Relaxed structures from a DFT study of Al on La's site next to a vacancy of La in La2O3 (P-3m1)

They can include metastable forms and reference structures, such as a clean host or a free molecule. Learned potentials proposed many of the starting structures, and made any amorphous part.

A periodic cell (AlLa46O72, charge -3), relaxed in HSE06:
119
Lattice="0 13.5758 0 11.757 -6.7879 0 0 -6.7879 -12.2783" pbc="T T T"
O 3.996 -4.441 -11.471
O 1.898 -1.125 -11.465
O 9.903 -7.997 -11.397
O 5.91 -7.924 -11.446
O 7.829 -4.558 -11.385
O 11.747 -4.538 -11.381
O 5.89 -1.11 -11.405
O 9.777 -1.091 -11.436
O 7.961 2.197 -11.414
O 3.936 2.297 -11.405
O 1.937 5.558 -11.439
O 0.058 -4.552 -11.227
La 5.775 -5.654 -10.771
La 5.919 1.165 -10.752
La 3.889 4.611 -10.766
La 7.863 -9.08 -10.723
La 9.805 -5.714 -10.739
La 3.886 -2.279 -10.742
La 7.832 -2.27 -10.746
La 1.974 1.137 -10.748
La 0.019 4.557 -10.726
La 0.099 -2.346 -10.63
La 9.92 1.101 -10.643
O 6.019 3.341 -9.271
O 9.828 -10.23 -9.174
O 7.943 -6.867 -9.194
O 5.834 -3.363 -9.233
O 9.745 -3.412 -9.191
O 0.025 0.036 -9.176
O 7.785 -0.02 -9.18
O 3.889 0.074 -9.202
O 1.949 3.393 -9.21
O 4.228 -6.949 -9.138
O 2.05 -3.01 -9.097
O 11.495 -0.201 -9.04
La 3.911 -4.479 -7.789
La 1.955 5.682 -7.77
La 9.794 -7.937 -7.663
La 7.866 -4.534 -7.682
La 9.816 -1.169 -7.652
La 5.877 -1.112 -7.666
La 0.014 2.243 -7.656
La 7.825 2.241 -7.684
La 11.75 2.22 -7.706
La 3.885 2.255 -7.663
La 5.891 5.687 -7.696
La 1.969 -1.11 -7.64
O 5.882 -5.603 -7.05
O 3.931 4.513 -7.053
O 1.985 7.95 -7.131
O 11.749 -9.094 -7.021
O 9.822 -5.665 -6.994
O 7.785 -2.291 -7.014
O 3.955 -2.246 -6.983
O 5.855 1.148 -6.999
O 9.777 1.135 -7.007
O 1.947 1.188 -6.954
O 0.045 4.472 -6.989
O 7.853 4.474 -7.011
O 1.958 5.73 -5.36
O 9.753 -7.938 -5.272
O 7.853 -4.569 -5.261
O 3.917 -4.503 -5.306
O 0.001 8.944 -5.264
O 1.974 -1.101 -5.203
O 5.837 -1.079 -5.192
O 9.831 -1.136 -5.238
O 7.826 2.234 -5.216
O 3.9 2.252 -5.22
O 5.953 5.726 -5.219
O 11.75 -4.536 -5.139
La 5.866 -5.595 -4.614
La 0.001 -2.294 -4.578
La 3.9 -2.251 -4.565
La 7.834 -2.275 -4.574
La 9.778 1.098 -4.58
La 0.073 4.518 -4.558
La 7.84 4.489 -4.587
La 3.92 4.558 -4.611
La 2.008 7.936 -4.626
La 9.823 -5.689 -4.527
La 5.835 1.164 -4.542
La 1.938 1.152 -4.43
O 2.182 3.726 -3.26
O 11.632 -7.17 -3.201
O 5.862 -3.388 -3.108
O 9.472 -3.244 -3.117
O 9.809 3.334 -3.067
O 5.917 3.439 -3.098
O 3.921 6.854 -3.107
O 1.95 10.098 -3.119
O 7.854 -0.025 -3.039
O 3.83 0.084 -3.016
O 0.014 6.619 -2.966
O 8.008 6.859 -2.937
La 5.896 -1.131 -1.563
La 1.923 5.59 -1.584
La 9.863 5.714 -1.571
La 3.925 9.071 -1.552
La 8 -4.526 -1.544
La 9.856 -1.278 -1.545
La 1.87 -0.996 -1.457
La 7.844 2.233 -1.538
La 3.786 2.297 -1.48
La 5.903 5.672 -1.547
La 0 9.03 -1.536
O 1.509 1.413 -1.396
O 3.895 -2.209 -0.963
O 5.835 1.136 -0.961
O 0.034 4.035 -0.954
O 10.254 -5.45 -0.946
O 9.806 1.061 -0.892
O 7.853 4.514 -0.907
O 11.744 4.492 -0.882
O 3.93 4.581 -0.917
O 1.968 7.917 -0.903
O 5.928 7.955 -0.917
O 7.845 -2.28 -0.841
Al 0.074 2.229 -0.732

A periodic cell (AlLa46O72, charge -3), relaxed in DD-r2SCAN (22.5% exact exchange):
119
Lattice="0 13.59 0 11.7693 -6.795 0 0 -6.795 -12.2225" pbc="T T T"
O 5.911 -7.932 -11.386
O 3.993 -4.448 -11.405
O 1.895 -1.127 -11.408
O 9.782 -1.082 -11.387
O 7.96 2.204 -11.363
O 1.937 5.567 -11.378
O 9.907 -7.996 -11.348
O 7.834 -4.557 -11.335
O 11.757 -4.536 -11.33
O 5.888 -1.112 -11.348
O 3.936 2.295 -11.347
O 0.052 -4.553 -11.193
La 7.869 -9.085 -10.67
La 5.784 -5.66 -10.714
La 9.813 -5.71 -10.69
La 3.884 -2.281 -10.684
La 7.838 -2.267 -10.693
La 1.967 1.139 -10.693
La 5.92 1.163 -10.697
La 0.012 4.567 -10.672
La 3.891 4.611 -10.707
La 0.089 -2.347 -10.584
La 9.925 1.111 -10.598
O 7.932 -6.86 -9.159
O 5.849 -3.368 -9.188
O 9.758 -3.404 -9.164
O 3.893 0.057 -9.16
O 1.949 3.392 -9.171
O 6.004 3.355 -9.222
O 9.83 -10.228 -9.148
O 4.21 -6.944 -9.081
O 0.019 0.036 -9.142
O 7.797 -0.014 -9.144
O 2.028 -3.036 -9.044
O 11.513 -0.182 -9.001
La 3.906 -4.495 -7.759
La 7.863 -4.535 -7.657
La 1.955 5.696 -7.746
La 5.893 5.69 -7.663
La 0.004 9.024 -7.69
La 9.803 -7.936 -7.635
La 9.821 -1.159 -7.624
La 1.968 -1.107 -7.605
La 5.873 -1.116 -7.637
La 7.832 2.246 -7.65
La 0.011 2.254 -7.63
La 3.885 2.258 -7.632
O 1.983 7.958 -7.087
O 11.753 -9.095 -6.996
O 9.826 -5.662 -6.973
O 5.884 -5.611 -7.018
O 3.953 -2.254 -6.955
O 7.791 -2.287 -6.99
O 5.861 1.149 -6.972
O 9.787 1.148 -6.983
O 0.037 4.484 -6.967
O 3.929 4.517 -7.026
O 7.861 4.483 -6.984
O 1.943 1.19 -6.93
O 3.917 -4.511 -5.262
O 1.954 5.734 -5.33
O 9.758 -7.934 -5.245
O 7.855 -4.568 -5.237
O 1.975 -1.099 -5.176
O 5.835 -1.081 -5.162
O 9.836 -1.127 -5.214
O 3.9 2.25 -5.193
O 7.83 2.242 -5.182
O 5.953 5.729 -5.191
O 0.002 8.963 -5.237
O 11.759 -4.534 -5.126
La 11.766 -9.085 -4.558
La 5.876 -5.604 -4.583
La 7.838 -2.271 -4.554
La 9.791 1.107 -4.556
La 7.85 4.505 -4.557
La 3.919 4.559 -4.588
La 1.998 7.938 -4.596
La 9.832 -5.678 -4.5
La 3.895 -2.253 -4.536
La 5.835 1.166 -4.514
La 0.06 4.522 -4.531
La 1.923 1.161 -4.39
O 11.652 -7.156 -3.196
O 2.178 3.711 -3.245
O 5.884 -3.395 -3.078
O 9.5 -3.25 -3.125
O 5.904 3.439 -3.073
O 9.818 3.359 -3.057
O 3.917 6.842 -3.078
O 1.944 10.131 -3.089
O 7.864 -0.028 -3.024
O 3.835 0.074 -2.99
O 0.012 6.651 -2.966
O 7.989 6.865 -2.939
La 5.895 -1.131 -1.562
La 1.925 5.598 -1.581
La 5.897 5.677 -1.55
La 9.868 5.726 -1.572
La 7.992 -4.524 -1.546
La 9.86 -1.269 -1.548
La 1.871 -0.997 -1.456
La 7.844 2.241 -1.539
La 3.783 2.298 -1.474
La -0.001 9.049 -1.539
La 3.925 9.081 -1.547
O 1.494 1.422 -1.413
O 10.26 -5.445 -0.962
O 3.897 -2.215 -0.957
O 5.839 1.139 -0.958
O 0.028 4.039 -0.968
O 9.813 1.07 -0.899
O 7.858 4.525 -0.913
O 11.748 4.506 -0.882
O 3.925 4.583 -0.907
O 1.965 7.926 -0.904
O 5.929 7.962 -0.915
O 7.853 -2.279 -0.845
Al 0.065 2.237 -0.749

A periodic cell (AlLa46O72, charge -3), relaxed in r2SCAN:
119
Lattice="0 13.632 0 11.8057 -6.816 0 0 -6.816 -12.2535" pbc="T T T"
O 5.929 -7.956 -11.414
O 9.938 -8.021 -11.377
O 7.858 -4.571 -11.363
O 11.793 -4.55 -11.36
O 4 -4.465 -11.431
O 1.901 -1.131 -11.436
O 5.907 -1.116 -11.378
O 9.813 -1.085 -11.413
O 7.985 2.211 -11.392
O 3.947 2.302 -11.376
O 1.944 5.59 -11.405
O 0.056 -4.57 -11.216
La 7.893 -9.113 -10.695
La 5.802 -5.676 -10.739
La 9.843 -5.727 -10.715
La 3.896 -2.288 -10.71
La 7.863 -2.274 -10.718
La 1.973 1.142 -10.718
La 5.938 1.167 -10.723
La 0.013 4.58 -10.698
La 3.904 4.625 -10.732
La 0.088 -2.353 -10.608
La 9.954 1.116 -10.622
O 9.859 -10.26 -9.172
O 7.956 -6.881 -9.182
O 5.865 -3.378 -9.214
O 9.791 -3.414 -9.188
O 0.019 0.037 -9.167
O 7.82 -0.014 -9.168
O 3.904 0.056 -9.184
O 1.954 3.403 -9.196
O 6.022 3.365 -9.249
O 4.221 -6.963 -9.102
O 2.037 -3.046 -9.066
O 11.552 -0.183 -9.021
La 3.919 -4.508 -7.782
La 1.961 5.714 -7.768
La 9.832 -7.96 -7.656
La 7.888 -4.55 -7.679
La 5.892 -1.119 -7.659
La 0.011 2.261 -7.652
La 3.897 2.265 -7.654
La 7.855 2.253 -7.672
La 5.911 5.708 -7.684
La 0.005 9.051 -7.711
La 9.852 -1.164 -7.645
La 1.974 -1.111 -7.627
O 1.99 7.984 -7.108
O 11.789 -9.124 -7.015
O 9.857 -5.68 -6.991
O 5.902 -5.626 -7.036
O 3.966 -2.261 -6.972
O 7.816 -2.294 -7.009
O 5.878 1.153 -6.99
O 9.817 1.151 -7.002
O 0.039 4.497 -6.983
O 3.94 4.53 -7.044
O 7.883 4.497 -7.002
O 1.949 1.193 -6.948
O 9.787 -7.96 -5.258
O 7.88 -4.583 -5.25
O 3.93 -4.525 -5.277
O 1.96 5.753 -5.345
O 0.002 8.991 -5.252
O 1.981 -1.102 -5.188
O 5.854 -1.084 -5.176
O 9.867 -1.13 -5.227
O 7.855 2.248 -5.195
O 3.911 2.257 -5.206
O 5.97 5.747 -5.205
O 11.795 -4.549 -5.137
La 11.802 -9.113 -4.567
La 5.894 -5.62 -4.593
La 7.863 -2.278 -4.564
La 9.821 1.111 -4.566
La 7.873 4.518 -4.567
La 3.931 4.573 -4.597
La 2.005 7.963 -4.606
La 9.863 -5.697 -4.509
La 3.907 -2.26 -4.545
La 5.853 1.17 -4.523
La 0.061 4.536 -4.541
La 1.929 1.165 -4.4
O 2.181 3.723 -3.256
O 11.685 -7.176 -3.207
O 5.902 -3.405 -3.087
O 9.529 -3.26 -3.133
O 5.924 3.45 -3.082
O 9.849 3.369 -3.064
O 3.928 6.864 -3.086
O 1.951 10.161 -3.097
O 7.887 -0.029 -3.03
O 3.848 0.075 -2.998
O 0.014 6.673 -2.971
O 8.014 6.885 -2.944
La 8.017 -4.539 -1.552
La 9.892 -1.272 -1.553
La 5.914 -1.134 -1.568
La 1.929 5.617 -1.586
La 5.916 5.695 -1.556
La 9.897 5.744 -1.576
La 3.937 9.108 -1.553
La 1.879 -1 -1.46
La 7.87 2.248 -1.545
La 3.796 2.303 -1.478
La -0.001 9.076 -1.546
O 1.502 1.424 -1.417
O 10.291 -5.463 -0.967
O 3.909 -2.222 -0.958
O 5.857 1.144 -0.959
O 0.027 4.053 -0.973
O 9.843 1.074 -0.901
O 7.883 4.538 -0.914
O 11.786 4.522 -0.884
O 3.937 4.595 -0.91
O 1.971 7.95 -0.905
O 5.947 7.987 -0.918
O 7.878 -2.286 -0.847
Al 0.066 2.243 -0.751
